Relaxed structures: Fm-3m KCl(100) on F-43m HfPdSn(100)

2 cells of KCl(100) on 2 of HfPdSn(100), with [010] along [001]; the film is strained by +1.0% and +1.0% in the plane and +0.0% along its normal. The learned potential PET-MAD placed the film on the substrate, for up to three pairs of terminations. DFT then relaxed up to 6 Å on each side of the interface, with the rest of the substrate held and the rest of the film rigid, and the same atoms of each slab alone.

The interface (12 Cl, 14 Hf, 12 K, 14 Pd and 14 Sn atoms), relaxed in r2SCAN+rVV10:
66
Lattice="4.4555 4.4555 0 -4.4555 4.4555 0 0 0 53.76" pbc="T T F"
Pd -2.224 4.452 7.291
Sn 2.229 2.405 8.435
Sn 2.229 6.503 8.437
Hf 0.012 4.457 8.663
Hf 4.443 4.459 8.66
Pd 0.001 2.229 10.179
Pd 0 6.684 10.179
Hf 2.229 2.232 11.726
Sn -4.453 4.456 11.744
Sn -0.002 4.456 11.745
Hf 2.229 6.68 11.726
Pd -2.228 4.455 13.301
Pd 2.228 4.455 13.301
Hf 0 0 14.877
Sn -2.228 2.228 14.877
Sn 2.228 2.228 14.877
Hf 0 4.455 14.877
Pd 0 2.228 16.452
Pd 0 6.683 16.452
Sn 0 0 18.027
Hf -2.228 2.228 18.027
Hf 2.228 2.228 18.027
Sn 0 4.455 18.027
Pd -2.228 4.455 19.602
Pd 2.228 4.455 19.602
Hf 0 0 21.178
Sn -2.228 2.228 21.178
Sn 2.228 2.228 21.178
Hf 0 4.455 21.178
Pd 0 2.228 22.753
Pd 0 6.683 22.753
Sn -0.001 0.001 24.328
Hf 2.228 2.227 24.326
Sn -0.001 4.453 24.318
Hf 2.227 6.683 24.326
Pd -2.241 4.454 25.879
Pd 2.239 4.453 25.879
Hf -0.001 4.506 27.414
Sn -2.103 6.68 27.521
Sn 2.1 6.68 27.52
Hf -0.002 8.883 27.515
Pd -0.002 2.32 28.82
Cl -0.004 8.831 30.463
K -2.027 6.428 30.911
K 2.017 6.428 30.909
Cl -0.004 4.08 30.956
K -0.013 8.708 33.92
K -0.012 4.157 34.012
Cl -2.197 6.43 34.002
Cl 2.172 6.431 34.001
Cl -0.014 4.201 37.093
K -2.241 6.429 37.093
K 2.214 6.429 37.093
Cl -0.014 8.657 37.093
K -0.014 4.201 40.214
Cl -2.241 6.429 40.214
Cl 2.214 6.429 40.214
K -0.014 8.657 40.214
Cl -0.019 4.2 43.335
K -2.23 6.437 43.337
K 2.225 6.437 43.337
Cl -0.019 8.655 43.335
K -0.013 4.201 46.434
K -0.013 8.657 46.434
Cl -2.242 6.426 46.452
Cl 2.214 6.426 46.452

The strained slab of Fm-3m KCl(100) alone (12 Cl and 12 K atoms), relaxed in r2SCAN+rVV10:
24
Lattice="4.4555 4.4555 0 -4.4555 4.4555 0 0 0 28.8" pbc="T T F"
Cl -0.02 4.193 6.607
K -2.239 6.419 6.633
K 2.202 6.424 6.624
Cl -0.02 8.648 6.608
K -0.014 4.183 9.709
Cl -2.242 6.414 9.714
Cl 2.206 6.417 9.711
K -0.017 8.656 9.708
Cl -0.018 4.182 12.834
K -2.246 6.41 12.834
K 2.209 6.41 12.834
Cl -0.018 8.637 12.834
K -0.018 4.182 15.955
Cl -2.246 6.41 15.955
Cl 2.209 6.41 15.955
K -0.018 8.637 15.955
Cl -0.024 4.18 19.076
K -2.235 6.418 19.078
K 2.22 6.418 19.078
Cl -0.024 8.636 19.076
K -0.018 4.182 22.175
Cl -2.247 6.407 22.193
Cl 2.209 6.407 22.193
K -0.018 8.637 22.175
